Relaxed structures: I4/mmm BaO2(001) on I4/mmm Ba4As2O(001)

2 cells of BaO2(001) on 1 of Ba4As2O(001), with [1-10] along [010]; the film is strained by −4.2% and −4.2% in the plane and +2.1% along its normal. The learned potential PET-MAD placed the film on the substrate, for up to three pairs of terminations. DFT then relaxed up to 6 Å on each side of the interface, with the rest of the substrate held and the rest of the film rigid, and the same atoms of each slab alone.

The interface (6 As, 24 Ba and 27 O atoms), relaxed in r2SCAN+rVV10:
57
Lattice="5.1361 0 0 0 5.1361 0 0 0 60.48" pbc="T T F"
Ba 0.001 0.014 7.86
As 2.565 2.566 8.592
O 0.003 0.004 10.424
Ba 2.565 0.003 10.836
Ba 5.133 2.574 10.839
As 2.568 2.568 13.329
Ba 0 0 14.008
Ba 2.568 2.568 16.59
As 0 0 17.268
Ba 2.568 0 19.609
Ba 0 2.568 19.609
O 2.568 2.568 19.609
As 0 0 21.951
Ba 2.568 2.568 22.629
Ba 0 0 25.211
As 2.568 2.568 25.889
Ba 0.024 2.562 28.35
Ba 2.571 0.012 28.35
O 5.134 5.126 28.657
As 2.613 2.596 30.637
Ba 5.082 5.073 31.274
O 3.692 0.809 33.713
O 0.912 3.579 33.719
Ba 3.481 3.377 34.332
Ba 1.085 0.973 34.639
O 3.678 0.784 35.215
O 0.886 3.567 35.223
O 1.032 0.92 37.241
O 3.565 3.455 37.228
Ba 3.593 0.892 37.975
Ba 1.004 3.481 37.974
O 1.014 0.903 38.722
O 3.582 3.471 38.722
O 3.583 0.903 40.707
O 1.014 3.471 40.707
Ba 1.015 0.904 41.455
Ba 3.583 3.472 41.455
O 3.582 0.903 42.201
O 1.014 3.471 42.201
O 1.014 0.903 44.187
O 3.583 3.471 44.187
Ba 3.583 0.904 44.934
Ba 1.015 3.472 44.934
O 1.014 0.903 45.681
O 3.582 3.471 45.681
O 3.583 0.903 47.667
O 1.014 3.471 47.667
Ba 1.013 0.902 48.401
Ba 3.581 3.47 48.401
O 3.581 0.904 49.149
O 1.013 3.472 49.149
O 1.013 0.896 51.123
O 3.582 3.464 51.123
Ba 3.583 0.894 51.86
Ba 1.015 3.462 51.86
O 1.014 0.894 52.617
O 3.582 3.462 52.617

The strained slab of I4/mmm BaO2(001) alone (12 Ba and 24 O atoms), relaxed in r2SCAN+rVV10:
36
Lattice="5.1361 0 0 0 5.1361 0 0 0 32" pbc="T T F"
O 3.601 0.907 6.565
O 1.033 3.475 6.565
Ba 1.033 0.907 7.334
Ba 3.601 3.475 7.335
O 3.601 0.908 8.058
O 1.033 3.475 8.058
O 1.033 0.911 10.044
O 3.601 3.479 10.044
Ba 3.601 0.911 10.785
Ba 1.033 3.478 10.784
O 1.033 0.911 11.528
O 3.601 3.479 11.528
O 3.602 0.912 13.514
O 1.033 3.48 13.514
Ba 1.034 0.913 14.261
Ba 3.602 3.481 14.261
O 3.601 0.911 15.007
O 1.033 3.479 15.007
O 1.033 0.912 16.993
O 3.602 3.48 16.993
Ba 3.602 0.913 17.74
Ba 1.034 3.481 17.74
O 1.033 0.911 18.487
O 3.601 3.479 18.487
O 3.602 0.912 20.473
O 1.033 3.48 20.473
Ba 1.032 0.91 21.207
Ba 3.6 3.478 21.207
O 3.6 0.912 21.955
O 1.032 3.48 21.955
O 1.032 0.905 23.929
O 3.601 3.473 23.929
Ba 3.602 0.902 24.666
Ba 1.034 3.47 24.666
O 1.033 0.902 25.423
O 3.601 3.47 25.423
